Relaxed surfaces of SnGeSeS (Pmc21)

Miller indices refer to the conventional cell with roughly a = 3.9 Å, b = 4.5 Å, c = 11.1 Å. A slab's termination, or an adsorbate's site, needn't be the most stable one. Unless it was free, the lattice is the bulk crystal's, which may come from another functional.

A (001) slab (2 Ge, 2 S, 2 Se and 2 Sn atoms), relaxed in r2SCAN+rVV10 with the first 4 atoms held:
8
Lattice="3.8712 0 0 0 4.4826 0 0 0 22.6794" pbc="T T F"
Se 0 1.18 9.893
Ge 1.936 2.869 10.009
Sn 0 3.977 12.671
S 1.936 1.214 13.187
Sn 0 0.572 7.238
S 1.936 3.313 7.634
Se 0 3.348 15.351
Ge 1.936 1.649 15.539

A (010) slab (6 Ge, 6 S, 6 Se and 6 Sn atoms), relaxed in r2SCAN+rVV10:
24
Lattice="3.8712 0 0 0 11.0614 0 0 0 28.7382" pbc="T T F"
Sn 0 10.162 7.523
Se 0 1.52 8.728
S 1.936 9.307 9.052
Ge 1.936 6.873 9.254
Ge 1.936 1.304 10.428
S 1.936 3.645 10.811
Se 0 6.968 10.927
Sn 0 9.805 11.704
Sn 0 4.16 12.512
Se 0 1.423 13.332
S 1.936 9.21 13.382
Ge 1.936 6.849 13.723
Ge 1.936 1.318 15.015
S 1.936 3.679 15.357
Se 0 6.954 15.406
Sn 0 9.69 16.226
Sn 0 4.274 17.034
Se 0 1.437 17.811
S 1.936 9.176 17.928
Ge 1.936 6.834 18.31
Ge 1.936 1.342 19.484
S 1.936 3.776 19.686
Se 0 7.05 20.01
Sn 0 4.631 21.216

A (012) slab (6 Ge, 6 S, 6 Se and 6 Sn atoms), relaxed in r2SCAN+rVV10 with the first 8 atoms held:
24
Lattice="3.8712 0 0 0 14.2383 0 0 0 23.3449" pbc="T T F"
Se 0 10.367 10.622
S 1.936 13.42 10.837
Ge 1.936 3.431 11.032
Sn 0 7.148 11.062
Sn 0 0.665 11.847
Ge 1.936 11.341 12.008
Se 0 4.584 12.272
S 1.936 7.829 12.723
Se 0 7.42 7.015
S 1.936 10.374 7.256
Sn 0 4.693 7.57
Sn 0 11.744 8.299
Ge 1.936 0.068 8.451
Ge 1.936 8.278 8.452
Se 0 1.653 8.799
S 1.936 5.099 9.292
Se 0 12.961 13.853
S 1.936 1.884 14.088
Sn 0 9.862 14.501
Ge 1.936 6.314 14.592
Sn 0 3.384 14.842
Ge 1.936 13.093 15.554
Se 0 7.424 15.83
S 1.936 10.741 16.033

A (112) slab (8 Ge, 8 S, 8 Se and 8 Sn atoms), relaxed in r2SCAN+rVV10 with the first 12 atoms held:
32
Lattice="5.9228 0 0 -0.8623 12.5176 0 0 0 24.3692" pbc="T T F"
Sn 3.775 4.5 10.373
Se -0.031 1.19 10.688
S 1.209 4.796 10.916
Ge 3.348 1.123 11.061
Ge 0.907 6.997 11.787
Se 4.286 6.727 12.051
S -0.347 10.313 12.318
Sn 3.01 9.697 12.378
Sn 1.245 3.129 12.962
Se 2.5 12.336 13.277
S 4.601 3.425 13.505
Ge -0.044 12.269 13.65
Sn 3.241 0.17 7.239
S 5.827 0.464 7.23
Se 2.683 2.631 8.153
Sn 0.744 5.623 8.273
Ge 0.205 2.426 8.438
S 4.105 6.166 8.376
Se 1.263 8.06 9.478
Sn -0.447 11.284 9.459
S 2.172 11.702 9.691
Ge 3.819 8.059 9.777
Sn 0.126 8.612 14.494
Se 1.727 5.435 14.553
Ge 4.329 5.424 14.797
S 2.747 9.011 14.853
Sn 4.293 1.926 15.684
Ge 3.088 11.201 15.735
S 1.718 2.058 15.78
Se -0.331 10.998 15.853
Ge 1.437 4.15 16.776
Se 4.748 4.223 17.036
